Relaxed structures: InP/Ge0.875Sn0.125 on In0.75Ga0.25P(110)

Each layer is strained to the substrate's lattice, and an alloy is one quasirandom cell.

Bulk Ge0.875Sn0.125, strained in its (110) plane (28 Ge and 4 Sn atoms), relaxed in r2SCAN+rVV10:
32
Lattice="8.1642 0 0 0 11.546 0 0 0 8.1585" pbc="T T T"
Ge 0.002 -0.001 1.04
Ge 6.107 4.303 1.039
Ge 4.086 5.726 1.04
Ge 2.062 10.11 1.042
Ge 4.088 0.02 1.055
Ge 2.056 4.276 1.054
Ge 8.16 5.646 1.117
Ge 6.114 10.203 1.119
Ge 4.094 1.466 3.03
Ge 8.15 1.468 3.03
Ge 2.055 2.791 2.976
Ge 6.102 2.887 3.043
Ge 4.11 7.22 3.031
Ge 8.131 7.209 3.017
Ge 2.039 8.579 2.978
Ge 6.121 8.692 3.035
Ge 8.08 5.751 4.985
Ge 6.111 10.217 4.987
Ge 4.149 0.12 5.069
Ge 8.099 0.099 5.082
Sn 2.05 4.289 5.072
Ge 6.099 4.315 5.081
Ge 4.147 5.829 5.087
Sn 2.057 10.117 5.089
Sn 6.049 8.773 7.143
Ge 4.11 1.446 7.171
Ge 8.133 1.444 7.171
Ge 2.038 2.812 7.226
Ge 6.121 2.91 7.158
Sn 0.053 7.136 7.163
Ge 4.047 7.146 7.174
Ge 2.136 8.647 7.233

A superlattice of the two layers (56 Ge, 32 In, 32 P and 8 Sn atoms), relaxed in r2SCAN:
128
Lattice="8.1643 0 0 0 11.546 0 0 0 33.1978" pbc="T T T"
P 6.101 4.118 1.023
In 4.077 5.659 1.011
P 2.069 9.97 1.04
In 0.019 11.504 1.019
In 4.079 11.541 1.049
P 2.07 4.084 1.063
In 0.01 5.563 1.141
P 6.115 10.059 1.191
In 2.049 8.498 3.145
P 0.018 1.246 3.212
In 2.052 2.719 3.218
In 6.121 2.694 3.162
P 0.01 7.005 3.227
P 4.08 6.999 3.178
In 6.123 8.478 3.189
P 4.074 1.243 3.252
P 6.128 4.136 5.266
P 2.042 4.154 5.304
In 4.089 5.62 5.311
In 8.162 5.625 5.348
P 2.04 9.889 5.276
P 6.129 9.889 5.303
In 0.002 11.375 5.315
In 4.085 11.36 5.337
P 0.001 1.245 7.422
P 4.084 1.244 7.43
In 2.043 2.724 7.399
In 6.124 2.727 7.384
P 4.086 7.018 7.428
In 2.043 8.495 7.397
In 6.124 8.499 7.418
P 8.163 7.023 7.453
P 2.042 4.134 9.507
P 6.122 4.13 9.503
In 4.084 5.613 9.545
P 2.042 9.911 9.503
P 6.123 9.915 9.517
In 0.001 11.392 9.544
In 4.082 11.391 9.549
In 8.163 5.608 9.554
In 2.041 2.724 11.605
In 6.121 2.73 11.614
In 2.041 8.5 11.606
In 6.121 8.505 11.615
P 4.082 1.249 11.663
P 8.162 1.249 11.663
P 4.083 7.02 11.664
P 8.161 7.023 11.661
P 2.041 4.13 13.705
P 6.119 4.126 13.73
P 2.039 9.909 13.709
P 6.12 9.914 13.717
In 4.08 5.611 13.787
In 8.162 5.604 13.771
In 0 11.391 13.788
In 4.078 11.391 13.785
P 0.004 1.289 15.916
P 4.071 1.288 15.909
In 2.038 2.832 15.878
In 6.119 2.806 15.901
P 0.002 7.062 15.875
P 4.073 7.063 15.909
In 2.036 8.599 15.876
In 6.121 8.575 15.866
Ge 4.091 0.064 17.922
Ge 8.144 0.078 17.94
Ge 2.032 4.495 17.891
Ge 6.121 4.473 17.916
Ge 4.092 5.867 17.941
Ge 8.143 5.878 17.903
Ge 2.032 10.231 17.914
Ge 6.121 10.222 17.88
Ge 4.104 1.643 19.823
Ge 2.044 2.973 19.793
Ge 8.12 7.413 19.84
Ge 8.132 1.646 19.865
Ge 6.107 3.087 19.922
Ge 4.112 7.41 19.893
Ge 2.036 8.756 19.868
Ge 6.114 8.884 19.911
Ge 8.085 5.903 21.78
Ge 4.139 0.32 21.891
Ge 8.099 0.282 21.923
Sn 2.053 4.433 21.924
Ge 4.14 5.992 21.929
Ge 6.101 10.414 21.852
Ge 6.096 4.486 21.963
Sn 2.058 10.301 21.967
Ge 4.109 1.629 24.005
Ge 8.132 1.622 24.013
Ge 6.122 3.088 24.032
Sn 0.057 7.304 23.962
Ge 4.044 7.32 24.011
Sn 6.05 8.946 23.998
Ge 2.036 2.991 24.101
Ge 2.135 8.824 24.104
Ge 0 0.175 26.031
Ge 4.089 0.193 26.037
Ge 4.087 5.905 26.033
Ge 2.055 4.46 26.085
Ge 6.109 4.484 26.066
Ge 8.16 5.833 26.096
Ge 2.06 10.287 26.073
Ge 6.115 10.373 26.145
Ge 4.095 1.643 28.006
Ge 8.152 1.647 28.011
Ge 2.057 2.975 28.018
Ge 4.112 7.398 28.015
Ge 8.133 7.391 28.001
Ge 2.042 8.756 28.015
Ge 6.105 3.065 28.071
Ge 6.122 8.867 28.074
Ge 4.148 0.295 30.034
Ge 8.1 0.276 30.047
Ge 8.08 5.94 29.967
Ge 6.111 10.399 30.036
Sn 2.053 4.485 30.123
Ge 6.102 4.508 30.107
Ge 4.153 6.021 30.063
Sn 2.056 10.298 30.133
Ge 4.121 1.568 32.135
Ge 8.129 1.564 32.135
Ge 6.126 3.013 32.136
Ge 2.042 2.903 32.223
Sn 0.053 7.238 32.19
Ge 4.053 7.281 32.159
Ge 2.129 8.748 32.237
Sn 6.063 8.889 32.174
